Relaxed point defects in SiGe7 (R3m)

Each is one defect in a periodic cell, named by the atoms that it adds and removes. Nearby atoms may have rearranged, and its site needn't be the most stable one. Unless it was free, the lattice is the bulk crystal's, which may come from another functional.

One Ge vacancy (Ge48Si7, charge +2), loosely relaxed in r2SCAN:
55
Lattice="-9.9712 3.4541 0 -1.9943 10.3624 0 -1.9943 -1.1514 -13.0293" pbc="T T T"
Si -3.974 2.287 -13.014
Si -9.943 5.769 -13.007
Ge -7.974 2.321 -10.646
Ge -3.977 2.31 -10.595
Ge -9.944 5.779 -10.572
Ge -5.987 5.759 -10.645
Ge -11.955 9.218 -10.642
Ge -7.975 9.206 -10.643
Ge -3.995 9.22 -10.643
Ge -9.95 3.466 -9.794
Ge -5.966 3.454 -9.798
Ge -11.941 6.929 -9.791
Ge -3.994 6.915 -9.838
Ge -5.978 10.331 -9.786
Ge -9.958 10.371 -9.825
Ge -7.896 6.947 -9.724
Ge -5.945 3.419 -7.353
Ge -1.944 3.499 -7.361
Ge -4.036 6.862 -7.373
Ge -10.016 10.337 -7.386
Ge -9.963 3.497 -7.345
Ge -6.059 10.306 -7.318
Ge -7.691 7.036 -7.237
Ge -2.043 1.15 -6.498
Ge -7.916 4.621 -6.484
Ge -3.999 4.601 -6.46
Ge -9.907 8.078 -6.484
Ge -12.052 11.527 -6.499
Ge -8.059 11.485 -6.468
Ge -2.013 1.173 -4.054
Ge -6.025 8.05 -4.137
Ge -11.984 11.492 -4.054
Ge -7.997 4.586 -4.047
Ge -3.996 4.593 -4.024
Ge -9.996 8.063 -4.044
Ge -8.011 11.516 -4.03
Ge -5.991 5.743 -3.274
Ge -7.985 9.204 -3.255
Ge -3.986 9.222 -3.3
Ge -3.998 2.294 -3.217
Ge -1.999 5.749 -3.205
Ge -9.963 5.762 -3.22
Ge -9.99 12.653 -3.215
Ge -3.993 2.304 -0.762
Ge -5.995 5.776 -0.778
Ge -7.974 9.203 -0.764
Ge -4.026 9.198 -0.795
Ge -9.989 12.659 -0.764
Ge -9.967 5.761 -0.747
Ge -2.002 5.751 -0.747
Si -9.972 3.454 -0.028
Si -5.985 3.455 -0.028
Si -3.988 6.906 -0.023
Si -9.969 10.358 -0.013
Si -5.982 10.364 -0.021

One Ge vacancy (Ge48Si7, charge -2), relaxed in r2SCAN:
55
Lattice="-9.9712 3.4541 0 -1.9943 10.3624 0 -1.9943 -1.1514 -13.0293" pbc="T T T"
Si -7.978 2.319 -13.024
Si -3.983 2.296 -13.003
Si -9.969 5.767 -13.007
Si -11.972 9.216 -13.011
Si -7.971 9.216 -12.999
Ge -7.975 2.296 -10.608
Ge -3.988 2.263 -10.579
Ge -9.954 5.749 -10.601
Ge -5.991 5.756 -10.63
Ge -11.974 9.218 -10.606
Ge -7.947 9.171 -10.587
Ge -4 9.195 -10.649
Ge -9.973 3.44 -9.77
Ge -5.96 3.447 -9.758
Ge -11.95 6.908 -9.776
Ge -3.992 6.91 -9.758
Ge -9.944 10.347 -9.775
Ge -7.952 6.877 -9.676
Ge -5.947 10.31 -9.676
Ge -5.937 3.376 -7.289
Ge -9.975 3.477 -7.304
Ge -1.98 3.534 -7.321
Ge -4.425 7.202 -7.327
Ge -9.997 10.326 -7.311
Ge -7.527 6.998 -7.196
Ge -5.835 9.935 -7.177
Ge -2.052 1.172 -6.536
Ge -7.952 4.623 -6.549
Ge -4.039 4.771 -6.537
Ge -9.831 8.002 -6.529
Ge -7.898 11.359 -6.507
Ge -12.106 11.498 -6.549
Ge -6.046 8.125 -4.469
Ge -1.986 1.161 -4.072
Ge -7.964 4.617 -4.085
Ge -4.034 4.647 -4.075
Ge -9.947 8.1 -4.067
Ge -12.014 11.541 -4.082
Ge -7.997 11.488 -4.051
Ge -7.986 2.31 -3.251
Ge -3.986 2.319 -3.26
Ge -9.954 5.785 -3.255
Ge -1.994 5.77 -3.259
Ge -5.999 5.885 -3.295
Ge -4.085 9.193 -3.281
Ge -7.893 9.183 -3.219
Ge -4.002 2.308 -0.779
Ge -9.978 5.764 -0.79
Ge -6.007 5.774 -0.81
Ge -2.009 5.753 -0.779
Ge -7.99 9.223 -0.757
Ge -4.008 9.216 -0.804
Ge -9.982 12.666 -0.783
Si -9.972 3.462 -0.013
Si -3.997 6.908 -0.002

One Ge vacancy (Ge48Si7, charge -4), loosely relaxed in r2SCAN:
55
Lattice="-9.9712 3.4541 0 -1.9943 10.3624 0 -1.9943 -1.1514 -13.0293" pbc="T T T"
Ge -7.977 2.297 -10.68
Ge -3.988 2.292 -10.685
Ge -9.971 5.749 -10.696
Ge -5.981 5.753 -10.704
Ge -11.961 9.222 -10.698
Ge -7.976 9.205 -10.728
Ge -3.987 9.213 -10.701
Ge -9.958 3.451 -9.811
Ge -5.967 3.458 -9.818
Ge -11.95 6.917 -9.832
Ge -7.961 6.913 -9.836
Ge -3.977 6.912 -9.825
Ge -9.944 10.355 -9.816
Ge -5.976 10.35 -9.821
Ge -2.007 3.438 -7.364
Ge -7.974 6.914 -7.368
Ge -3.993 6.948 -7.361
Ge -5.975 10.351 -7.358
Ge -10.012 3.429 -7.346
Ge -5.992 3.451 -7.35
Ge -10.021 10.392 -7.347
Ge -7.992 4.604 -6.517
Ge -3.978 4.63 -6.524
Ge -9.968 8.072 -6.53
Ge -7.97 11.501 -6.514
Ge -1.998 1.157 -6.438
Ge -5.983 8.06 -6.445
Ge -11.977 11.523 -6.375
Ge -9.982 8.07 -4.058
Ge -7.991 4.614 -4.038
Ge -3.992 4.597 -4.044
Ge -5.603 8.263 -3.956
Ge -8.004 11.525 -4.039
Ge -1.994 0.716 -3.947
Ge -2.502 8.339 -3.869
Ge -3.897 2.246 -3.333
Ge -10.057 5.72 -3.337
Ge -5.973 5.864 -3.34
Ge -1.991 5.891 -3.337
Ge -7.872 9.156 -3.347
Ge -10.084 12.616 -3.335
Ge -3.956 9.19 -1.202
Ge -3.988 2.275 -0.85
Ge -9.963 5.739 -0.852
Ge -5.963 5.764 -0.854
Ge -2.013 5.752 -0.853
Ge -7.954 9.231 -0.863
Ge -9.976 12.682 -0.854
Si -1.98 3.45 -0.067
Si -5.964 3.455 -0.06
Si -7.961 6.921 -0.078
Si -3.973 6.98 -0.084
Si -5.88 10.316 -0.104
Si -2.039 10.328 -0.08
Si -9.962 10.365 -0.079

One Ge vacancy (Ge48Si7, charge -1, atomic moments summing to 0.6 μB), loosely relaxed in r2SCAN:
55
Lattice="-9.9712 3.4541 0 -1.9943 10.3624 0 -1.9943 -1.1514 -13.0293" pbc="T T T"
Si -7.976 2.308 -13.023
Si -3.986 2.298 -13.014
Si -9.958 5.771 -12.986
Si -5.992 5.759 -13.025
Si -11.973 9.211 -13.014
Si -7.973 9.207 -13.016
Ge -4.001 9.21 -10.675
Ge -7.971 2.309 -10.611
Ge -3.984 2.295 -10.598
Ge -9.939 5.774 -10.567
Ge -5.989 5.775 -10.614
Ge -11.967 9.233 -10.606
Ge -7.944 9.191 -10.6
Ge -9.969 3.456 -9.78
Ge -5.959 3.461 -9.766
Ge -11.95 6.927 -9.78
Ge -3.987 6.934 -9.769
Ge -9.94 10.358 -9.784
Ge -5.943 10.346 -9.731
Ge -7.917 6.924 -9.641
Ge -5.925 3.382 -7.303
Ge -9.962 3.511 -7.319
Ge -2.011 3.542 -7.335
Ge -4.313 7.237 -7.321
Ge -5.823 9.956 -7.263
Ge -9.976 10.322 -7.327
Ge -7.583 7.021 -7.11
Ge -2.054 1.176 -6.543
Ge -7.933 4.616 -6.515
Ge -4.052 4.785 -6.524
Ge -9.884 8.004 -6.515
Ge -7.889 11.358 -6.515
Ge -12.041 11.537 -6.547
Ge -6.094 8.031 -4.391
Ge -2 1.151 -4.083
Ge -7.981 4.581 -4.062
Ge -4.037 4.623 -4.069
Ge -9.988 8.077 -4.062
Ge -12.002 11.52 -4.09
Ge -7.995 11.474 -4.062
Ge -3.992 2.3 -3.258
Ge -6.008 5.811 -3.259
Ge -4.072 9.177 -3.328
Ge -9.961 5.765 -3.242
Ge -2.016 5.76 -3.247
Ge -7.944 9.17 -3.233
Ge -9.98 12.644 -3.244
Ge -4 2.302 -0.781
Ge -9.975 5.765 -0.775
Ge -6.005 5.767 -0.78
Ge -2.013 5.755 -0.773
Ge -7.99 9.212 -0.76
Ge -4.024 9.2 -0.826
Ge -9.978 12.655 -0.783
Si -9.972 3.454 -0.042

One Ge vacancy (Ge48Si7, charge -3, atomic moments summing to 0.6 μB), loosely relaxed in r2SCAN:
55
Lattice="-9.9712 3.4541 0 -1.9943 10.3624 0 -1.9943 -1.1514 -13.0293" pbc="T T T"
Ge -7.975 2.296 -10.681
Ge -3.994 2.297 -10.68
Ge -9.969 5.754 -10.695
Ge -5.988 5.756 -10.698
Ge -11.964 9.215 -10.693
Ge -7.981 9.21 -10.695
Ge -3.991 9.216 -10.697
Ge -3.98 -0.008 -9.817
Ge -9.956 3.455 -9.834
Ge -5.971 3.46 -9.82
Ge -11.95 6.908 -9.831
Ge -7.963 6.912 -9.83
Ge -3.98 6.909 -9.836
Ge -9.956 10.359 -9.815
Ge -9.997 3.435 -7.382
Ge -5.992 3.449 -7.353
Ge -2.004 3.433 -7.362
Ge -7.972 6.909 -7.368
Ge -3.995 6.928 -7.378
Ge -5.969 10.335 -7.354
Ge -10.01 10.382 -7.35
Ge -1.98 1.136 -6.462
Ge -7.99 4.602 -6.524
Ge -3.974 4.614 -6.527
Ge -5.975 8.041 -6.45
Ge -9.967 8.066 -6.535
Ge -7.965 11.498 -6.525
Ge -11.98 11.526 -6.439
Ge -7.985 4.63 -4.051
Ge -3.97 4.553 -4.053
Ge -9.98 8.127 -4.07
Ge -8.01 11.5 -4.057
Ge -1.905 0.742 -3.974
Ge -5.565 8.198 -3.969
Ge -2.49 8.375 -3.963
Ge -3.905 2.188 -3.302
Ge -10.04 5.768 -3.319
Ge -5.961 5.814 -3.324
Ge -2.039 5.914 -3.312
Ge -7.85 9.152 -3.32
Ge -10.103 12.644 -3.322
Ge -3.993 9.222 -1.162
Ge -3.995 2.274 -0.827
Ge -9.968 5.751 -0.839
Ge -5.968 5.761 -0.844
Ge -2.027 5.772 -0.835
Ge -7.956 9.234 -0.842
Ge -9.997 12.688 -0.844
Si -5.977 3.454 -0.059
Si -1.988 3.458 -0.064
Si -7.964 6.923 -0.073
Si -3.991 6.992 -0.075
Si -5.898 10.324 -0.066
Si -2.057 10.338 -0.072
Si -9.966 10.37 -0.076

One Si vacancy (Ge49Si6, charge -2), loosely relaxed in r2SCAN:
55
Lattice="-9.9712 3.4541 0 -1.9943 10.3624 0 -1.9943 -1.1514 -13.0293" pbc="T T T"
Si -3.939 2.247 -13.004
Si -9.973 5.789 -13.026
Si -7.899 9.183 -13.026
Ge -4.102 9.34 -11.176
Ge -8.014 2.317 -10.66
Ge -12.002 9.244 -10.661
Ge -4.026 2.303 -10.607
Ge -9.953 5.776 -10.622
Ge -5.992 5.763 -10.647
Ge -7.976 9.252 -10.62
Ge -10.069 3.431 -9.903
Ge -4.008 7.052 -9.948
Ge -3.92 -0.015 -9.811
Ge -6.005 3.469 -9.793
Ge -11.966 6.928 -9.815
Ge -7.959 6.942 -9.79
Ge -9.984 10.373 -9.805
Ge -10.006 3.45 -7.412
Ge -4.007 6.948 -7.438
Ge -5.984 10.366 -7.353
Ge -5.999 3.456 -7.341
Ge -2.005 3.455 -7.345
Ge -7.98 6.914 -7.334
Ge -9.99 10.353 -7.334
Ge -1.981 1.149 -6.485
Ge -7.993 4.601 -6.519
Ge -3.985 4.637 -6.537
Ge -9.964 8.044 -6.469
Ge -5.961 8.067 -6.492
Ge -11.977 11.52 -6.516
Ge -7.965 11.505 -6.517
Ge -7.992 4.563 -4.054
Ge -3.984 4.6 -4.057
Ge -7.961 11.502 -4.068
Ge -1.961 1.108 -4.003
Ge -9.967 8.005 -3.983
Ge -5.946 8.044 -4.023
Ge -11.962 11.515 -4.047
Ge -3.956 2.289 -3.218
Ge -5.98 5.731 -3.215
Ge -1.976 5.749 -3.195
Ge -7.947 9.199 -3.213
Ge -9.929 12.626 -3.187
Ge -9.934 5.679 -3.064
Ge -3.945 9.185 -3.082
Ge -7.967 9.263 -0.754
Ge -3.981 2.284 -0.74
Ge -6.006 5.718 -0.746
Ge -1.99 5.736 -0.72
Ge -10.245 12.819 -0.748
Ge -3.739 9.248 -0.571
Ge -9.888 5.539 -0.525
Si -6.062 3.387 -0.042
Si -4.028 6.899 -0.021
Si -9.984 10.458 -0.035

One Si vacancy (Ge49Si6, charge -4), loosely relaxed in r2SCAN:
55
Lattice="-9.9712 3.4541 0 -1.9943 10.3624 0 -1.9943 -1.1514 -13.0293" pbc="T T T"
Ge -3.952 9.195 -11.33
Ge -7.99 2.319 -10.625
Ge -3.984 2.263 -10.634
Ge -9.948 5.744 -10.635
Ge -5.95 5.751 -10.636
Ge -11.984 9.203 -10.629
Ge -7.936 9.236 -10.634
Ge -10.075 3.396 -9.887
Ge -3.969 7.044 -9.896
Ge -5.798 10.279 -9.901
Ge -5.961 3.443 -9.797
Ge -11.943 6.899 -9.805
Ge -7.942 6.917 -9.814
Ge -9.951 10.356 -9.814
Ge -9.981 3.449 -7.404
Ge -3.985 6.916 -7.41
Ge -5.976 10.357 -7.418
Ge -5.992 3.448 -7.337
Ge -1.998 3.441 -7.34
Ge -7.972 6.904 -7.345
Ge -9.974 10.368 -7.348
Ge -1.984 1.132 -6.493
Ge -7.983 4.595 -6.493
Ge -3.98 4.62 -6.515
Ge -9.959 8.061 -6.499
Ge -5.956 8.069 -6.511
Ge -11.961 11.523 -6.502
Ge -7.945 11.502 -6.5
Ge -1.988 1.14 -4.021
Ge -8.024 4.589 -4.02
Ge -4.006 4.606 -4.046
Ge -9.986 8.043 -4.031
Ge -5.974 8.072 -4.044
Ge -11.976 11.549 -4.032
Ge -8.029 11.539 -4.03
Ge -3.986 2.296 -3.201
Ge -6 5.757 -3.207
Ge -1.994 5.777 -3.212
Ge -7.972 9.221 -3.214
Ge -9.977 5.763 -3.097
Ge -3.988 9.212 -3.106
Ge -9.984 12.677 -3.064
Ge -3.991 2.313 -0.719
Ge -6.024 5.733 -0.723
Ge -2.028 5.769 -0.732
Ge -7.988 9.226 -0.74
Ge -9.972 5.502 -0.585
Ge -3.766 9.316 -0.601
Ge -10.287 12.819 -0.55
Si -6.042 3.399 -0.011
Si -1.937 3.454 -0.02
Si -8.031 6.907 -0.019
Si -4.032 6.952 -0.022
Si -5.934 10.331 -0.024
Si -9.976 10.425 -0.016

One Si vacancy (Ge49Si6, charge -1, atomic moments summing to 0.6 μB), loosely relaxed in r2SCAN:
55
Lattice="-9.9712 3.4541 0 -1.9943 10.3624 0 -1.9943 -1.1514 -13.0293" pbc="T T T"
Si -3.929 2.248 -13.005
Si -6.002 5.737 -13.009
Si -7.962 9.201 -12.996
Ge -4.124 9.229 -11.241
Ge -8.003 2.307 -10.652
Ge -4.018 2.282 -10.611
Ge -5.993 5.734 -10.614
Ge -9.967 5.757 -10.629
Ge -12.003 9.227 -10.636
Ge -7.999 9.232 -10.598
Ge -10.082 3.4 -9.949
Ge -4.014 7.013 -9.913
Ge -5.997 3.438 -9.777
Ge -11.97 6.908 -9.807
Ge -7.968 6.917 -9.777
Ge -5.914 10.308 -9.848
Ge -9.997 10.37 -9.788
Ge -10.022 3.435 -7.439
Ge -4.003 6.943 -7.41
Ge -5.98 10.357 -7.368
Ge -5.993 3.447 -7.334
Ge -2.002 3.446 -7.342
Ge -7.974 6.911 -7.321
Ge -9.99 10.358 -7.323
Ge -1.983 1.138 -6.498
Ge -7.996 4.59 -6.543
Ge -3.981 4.629 -6.537
Ge -9.965 8.047 -6.482
Ge -5.95 8.073 -6.477
Ge -11.974 11.525 -6.508
Ge -7.962 11.5 -6.518
Ge -7.994 4.585 -4.077
Ge -3.98 4.615 -4.062
Ge -7.958 11.522 -4.06
Ge -1.963 1.129 -4.015
Ge -9.964 8.037 -4.006
Ge -5.94 8.072 -3.998
Ge -11.958 11.531 -4.032
Ge -3.954 2.304 -3.222
Ge -5.977 5.748 -3.226
Ge -1.975 5.762 -3.201
Ge -7.953 9.22 -3.216
Ge -9.936 12.659 -3.183
Ge -9.935 5.717 -3.119
Ge -3.919 9.225 -3.062
Ge -3.961 2.291 -0.751
Ge -5.997 5.752 -0.76
Ge -7.996 9.273 -0.767
Ge -1.981 5.738 -0.731
Ge -10.14 12.827 -0.72
Ge -9.884 5.571 -0.61
Ge -3.833 9.252 -0.525
Si -6.008 3.43 -0.025
Si -7.987 6.944 0.001
Si -9.999 10.453 -0.003

One Si vacancy (Ge49Si6, charge -3, atomic moments summing to 0.6 μB), loosely relaxed in r2SCAN:
55
Lattice="-9.9712 3.4541 0 -1.9943 10.3624 0 -1.9943 -1.1514 -13.0293" pbc="T T T"
Si -3.944 2.285 -13.017
Ge -4.007 9.266 -11.313
Ge -11.989 9.223 -10.65
Ge -7.999 2.32 -10.646
Ge -4.001 2.278 -10.612
Ge -9.94 5.755 -10.623
Ge -5.971 5.754 -10.644
Ge -7.947 9.253 -10.63
Ge -3.839 -0.062 -9.862
Ge -10.075 3.408 -9.896
Ge -3.988 7.05 -9.932
Ge -5.981 3.453 -9.794
Ge -11.947 6.912 -9.815
Ge -7.947 6.937 -9.806
Ge -9.964 10.367 -9.814
Ge -9.993 3.451 -7.41
Ge -3.997 6.936 -7.43
Ge -5.983 10.363 -7.39
Ge -2.003 3.447 -7.346
Ge -5.994 3.452 -7.338
Ge -7.977 6.906 -7.343
Ge -9.982 10.363 -7.344
Ge -1.984 1.139 -6.488
Ge -7.987 4.596 -6.5
Ge -3.981 4.632 -6.525
Ge -9.963 8.053 -6.486
Ge -5.962 8.068 -6.504
Ge -11.969 11.523 -6.507
Ge -7.956 11.503 -6.504
Ge -1.978 1.12 -4.01
Ge -8.005 4.571 -4.029
Ge -3.997 4.605 -4.048
Ge -9.979 8.025 -4.008
Ge -5.963 8.058 -4.035
Ge -11.969 11.535 -4.034
Ge -7.998 11.521 -4.044
Ge -3.971 2.292 -3.205
Ge -5.992 5.745 -3.203
Ge -1.987 5.764 -3.198
Ge -7.961 9.208 -3.211
Ge -9.956 5.72 -3.086
Ge -3.973 9.194 -3.09
Ge -9.956 12.647 -3.107
Ge -3.982 2.295 -0.724
Ge -6.015 5.708 -0.727
Ge -2.018 5.759 -0.72
Ge -7.985 9.244 -0.745
Ge -9.934 5.57 -0.563
Ge -3.767 9.28 -0.584
Ge -10.272 12.821 -0.626
Si -6.049 3.377 -0.029
Si -7.992 6.927 -0.001
Si -4.043 6.926 -0.024
Si -5.926 10.327 -0.013
Si -9.983 10.438 -0.029

One interstitial Ge atom (Ge50Si7, charge -2), loosely relaxed in r2SCAN:
57
Lattice="-9.9712 3.4541 0 -1.9943 10.3624 0 -1.9943 -1.1514 -13.0293" pbc="T T T"
Si -8.055 2.169 -13.001
Si -4.151 2.251 -13.007
Si -11.883 2.459 -13.005
Si -12.026 9.167 -13.023
Si -5.262 6.091 -12.805
Ge -7.584 6.182 -12.724
Ge -9.962 5.756 -10.677
Ge -7.994 2.29 -10.611
Ge -3.996 2.279 -10.615
Ge -11.976 9.196 -10.616
Ge -7.964 9.195 -10.634
Ge -3.972 9.243 -10.601
Ge -5.813 5.784 -10.507
Ge -5.979 3.445 -9.814
Ge -9.961 3.488 -9.79
Ge -11.96 6.9 -9.797
Ge -7.927 6.887 -9.841
Ge -9.965 10.344 -9.802
Ge -5.983 10.352 -9.777
Ge -3.888 6.994 -9.647
Ge -6.021 3.456 -7.354
Ge -9.999 3.463 -7.343
Ge -2.016 3.461 -7.343
Ge -7.95 6.92 -7.338
Ge -9.99 10.348 -7.345
Ge -6.01 10.344 -7.319
Ge -3.949 6.941 -7.219
Ge -2.014 1.157 -6.51
Ge -8.005 4.618 -6.52
Ge -4.003 4.598 -6.495
Ge -9.956 8.047 -6.517
Ge -7.992 11.518 -6.511
Ge -5.967 8.061 -6.416
Ge -11.92 11.54 -6.447
Ge -2.019 1.139 -4.055
Ge -8.038 4.562 -4.087
Ge -9.996 8.04 -4.069
Ge -8 11.506 -4.055
Ge -4.041 4.561 -4.037
Ge -5.994 8.06 -3.955
Ge -11.943 11.501 -4.011
Ge -6.055 5.711 -3.262
Ge -2.029 5.726 -3.253
Ge -4.008 2.274 -3.19
Ge -10 5.752 -3.229
Ge -8.021 9.222 -3.218
Ge -3.951 9.22 -3.195
Ge -9.965 12.664 -3.173
Ge -6.445 5.461 -0.895
Ge -1.956 5.627 -0.813
Ge -10.128 5.835 -0.77
Ge -8.026 9.227 -0.777
Ge -3.828 9.38 -0.751
Ge -4.082 2.212 -0.723
Ge -10.037 12.6 -0.712
Si -8.186 6.917 -0.054
Si -5.958 10.228 -0.001

One interstitial Ge atom (Ge50Si7, charge +1, atomic moments summing to 0.5 μB), relaxed in r2SCAN:
57
Lattice="-9.9712 3.4541 0 -1.9943 10.3624 0 -1.9943 -1.1514 -13.0293" pbc="T T T"
Si -11.934 2.301 -13.013
Si -7.989 2.287 -13.022
Si -3.979 2.32 -13.023
Ge -7.993 6.933 -12.186
Ge -7.989 2.292 -10.627
Ge -3.993 2.3 -10.63
Ge -10.026 5.73 -10.58
Ge -5.932 5.704 -10.582
Ge -11.966 9.212 -10.65
Ge -3.997 9.198 -10.621
Ge -7.972 9.276 -10.576
Ge -3.942 0.025 -9.772
Ge -9.968 3.421 -9.78
Ge -5.985 3.405 -9.77
Ge -11.99 6.936 -9.789
Ge -3.952 6.917 -9.778
Ge -9.997 10.375 -9.78
Ge -7.95 6.909 -9.623
Ge -9.981 3.442 -7.333
Ge -5.986 3.44 -7.329
Ge -2.007 3.455 -7.346
Ge -3.979 6.905 -7.334
Ge -9.975 10.364 -7.33
Ge -5.979 10.362 -7.328
Ge -7.976 6.898 -7.184
Ge -5.969 1.146 -6.517
Ge -1.981 1.159 -6.524
Ge -7.971 4.564 -6.493
Ge -3.982 4.607 -6.527
Ge -9.988 8.067 -6.503
Ge -5.939 8.069 -6.496
Ge -11.953 11.513 -6.501
Ge -2.004 1.161 -4.079
Ge -7.999 4.585 -4.052
Ge -3.997 4.61 -4.079
Ge -9.997 8.056 -4.054
Ge -5.985 8.066 -4.053
Ge -11.966 11.504 -4.055
Ge -7.985 11.524 -4.073
Ge -3.98 2.316 -3.266
Ge -5.986 5.752 -3.279
Ge -7.984 9.222 -3.29
Ge -3.975 9.224 -3.26
Ge -9.971 5.753 -3.248
Ge -1.999 5.756 -3.24
Ge -9.963 12.658 -3.232
Ge -3.974 2.391 -0.815
Ge -10.041 5.7 -0.793
Ge -6.005 5.701 -0.827
Ge -1.969 5.743 -0.787
Ge -3.943 9.238 -0.806
Ge -8.02 9.262 -0.847
Ge -9.97 12.663 -0.785
Si -8.047 6.889 -0.04
Si -3.958 6.871 -0.005
Si -9.974 10.383 -0.015
Si -5.983 10.461 -0.034

One interstitial Ge atom (Ge50Si7, charge -1, atomic moments summing to 0.5 μB), loosely relaxed in r2SCAN:
57
Lattice="-9.9712 3.4541 0 -1.9943 10.3624 0 -1.9943 -1.1514 -13.0293" pbc="T T T"
Si -8.045 2.261 -13.026
Si -4.065 2.265 -13.018
Si -3.984 9.184 -13.018
Ge -7.334 6.355 -12.644
Si -4.769 6.35 -12.543
Ge -10.012 5.741 -10.655
Ge -8.027 2.277 -10.626
Ge -4.011 2.28 -10.622
Ge -11.975 9.189 -10.639
Ge -7.987 9.206 -10.644
Ge -4.012 9.189 -10.609
Ge -5.952 5.722 -10.48
Ge -6.011 3.389 -9.791
Ge -9.995 3.456 -9.793
Ge -11.983 6.902 -9.794
Ge -8.014 6.907 -9.785
Ge -9.982 10.339 -9.792
Ge -5.994 10.348 -9.788
Ge -3.938 6.925 -9.694
Ge -10.012 3.434 -7.341
Ge -6.032 3.436 -7.335
Ge -2.034 3.444 -7.343
Ge -8.017 6.903 -7.314
Ge -3.978 6.911 -7.251
Ge -10.001 10.337 -7.332
Ge -6.024 10.335 -7.336
Ge -2.023 1.14 -6.524
Ge -8.016 4.595 -6.512
Ge -4.015 4.587 -6.507
Ge -9.998 8.043 -6.484
Ge -5.999 8.039 -6.487
Ge -11.949 11.512 -6.459
Ge -7.999 11.495 -6.503
Ge -2.036 1.144 -4.072
Ge -8.047 4.57 -4.068
Ge -4.045 4.57 -4.064
Ge -10.026 8.034 -4.031
Ge -6.038 8.035 -4.043
Ge -11.967 11.496 -4.021
Ge -8.014 11.487 -4.05
Ge -6.041 5.716 -3.27
Ge -4.009 9.195 -3.282
Ge -4.019 2.285 -3.215
Ge -10.011 5.734 -3.207
Ge -2.049 5.731 -3.227
Ge -8.018 9.194 -3.218
Ge -9.976 12.659 -3.195
Ge -4.009 9.367 -0.852
Ge -4.06 2.323 -0.756
Ge -6.197 5.62 -0.848
Ge -1.973 5.67 -0.782
Ge -7.976 9.191 -0.769
Ge -10.064 5.729 -0.746
Ge -9.996 12.602 -0.745
Si -8.109 6.886 -0.043
Si -9.952 10.298 -0.019
Si -6.006 10.393 -0.016

One interstitial Si atom (Ge49Si8, charge -2), loosely relaxed in r2SCAN:
57
Lattice="-9.9712 3.4541 0 -1.9943 10.3624 0 -1.9943 -1.1514 -13.0293" pbc="T T T"
Si -3.022 -0.466 -12.978
Si -5.472 6.387 -12.854
Si -3.72 8.108 -12.468
Ge -3.949 2.343 -10.718
Ge -7.977 9.151 -10.71
Ge -3.792 -0.098 -10.629
Ge -7.907 2.28 -10.644
Ge -9.96 5.7 -10.638
Ge -11.928 9.179 -10.604
Ge -5.894 5.801 -10.55
Ge -3.715 8.968 -10.276
Ge -5.92 3.446 -9.801
Ge -11.921 6.879 -9.801
Ge -7.955 6.871 -9.8
Ge -9.905 10.353 -9.799
Ge -9.813 3.453 -9.683
Ge -3.898 6.727 -9.455
Ge -5.994 10.326 -7.68
Ge -2.01 3.428 -7.351
Ge -5.994 3.412 -7.32
Ge -9.951 3.472 -7.251
Ge -7.981 6.883 -7.349
Ge -9.958 10.383 -7.345
Ge -3.994 6.82 -7.077
Ge -2.063 1.115 -6.585
Ge -9.975 8.065 -6.571
Ge -6.007 8.104 -6.554
Ge -7.885 11.449 -6.526
Ge -11.932 11.516 -6.466
Ge -3.988 4.512 -6.409
Ge -7.939 4.607 -6.438
Ge -2.048 1.189 -4.141
Ge -6.07 8.018 -4.12
Ge -10.017 8.092 -4.129
Ge -8.017 11.51 -4.056
Ge -7.968 4.626 -3.982
Ge -4.036 4.576 -3.983
Ge -11.989 11.549 -4.029
Ge -4.082 9.234 -3.402
Ge -10.002 5.802 -3.313
Ge -2.02 5.786 -3.257
Ge -4.011 2.282 -3.182
Ge -8.015 9.196 -3.233
Ge -9.988 12.676 -3.168
Ge -5.975 5.783 -3.118
Ge -4.379 9.436 -1.029
Ge -10.064 6.055 -0.893
Ge -2.055 5.926 -0.821
Ge -8.089 9.06 -0.771
Ge -4.035 2.344 -0.734
Ge -9.769 12.521 -0.731
Ge -5.775 5.897 -0.63
Si -2.093 3.675 -0.076
Si -6.272 10.39 -0.055
Si -5.959 3.559 -0.014
Si -7.933 6.807 -0.02
Si -9.941 10.255 -0.002

One interstitial Si atom (Ge49Si8, charge -4), relaxed in r2SCAN:
57
Lattice="-9.9712 3.4541 0 -1.9943 10.3624 0 -1.9943 -1.1514 -13.0293" pbc="T T T"
Ge -7.92 2.195 -10.71
Ge -3.986 2.29 -10.716
Ge -6.037 5.716 -10.676
Ge -9.954 5.818 -10.718
Ge -12.055 9.23 -10.715
Ge -7.882 9.172 -10.708
Ge -3.921 9.265 -10.697
Ge -9.879 3.47 -9.908
Ge -11.964 6.927 -9.872
Ge -9.946 10.272 -9.897
Ge -3.929 0.01 -9.823
Ge -5.96 3.415 -9.84
Ge -7.962 6.911 -9.781
Ge -4.023 6.939 -9.847
Ge -5.994 3.438 -7.387
Ge -9.943 3.458 -7.439
Ge -2.012 3.475 -7.418
Ge -4.121 6.975 -7.376
Ge -9.978 10.331 -7.434
Ge -5.967 10.275 -7.365
Ge -7.898 6.963 -7.33
Ge -1.977 1.155 -6.603
Ge -7.97 4.632 -6.558
Ge -3.993 4.639 -6.578
Ge -9.959 8.054 -6.557
Ge -11.977 11.49 -6.609
Ge -7.95 11.487 -6.582
Ge -5.975 8.087 -6.179
Ge -1.961 1.14 -4.137
Ge -7.993 4.608 -4.109
Ge -4.045 4.591 -4.106
Ge -9.987 8.114 -4.099
Ge -11.978 11.516 -4.132
Ge -7.992 11.494 -4.118
Ge -7.972 2.3 -3.265
Ge -3.956 2.261 -3.314
Ge -9.965 5.815 -3.287
Ge -2.052 5.761 -3.277
Ge -5.992 8.058 -3.248
Ge -6.011 5.589 -3.056
Ge -3.837 9.289 -3.093
Ge -8.128 9.313 -3.036
Ge -3.82 2.02 -0.857
Ge -2.333 5.713 -0.811
Ge -9.862 6.041 -0.833
Si -5.947 8.034 -0.812
Ge -9.955 12.701 -0.77
Ge -6.364 5.213 -0.594
Ge -3.361 9.234 -0.631
Ge -8.348 9.732 -0.589
Si -5.794 3.024 -0.056
Si -2.017 3.443 -0.108
Si -8.016 7.383 -0.058
Si -10.477 10.505 -0.057
Si -9.634 3.829 -0.039
Si -4.381 6.602 -0.002
Si -5.554 10.161 -0.05
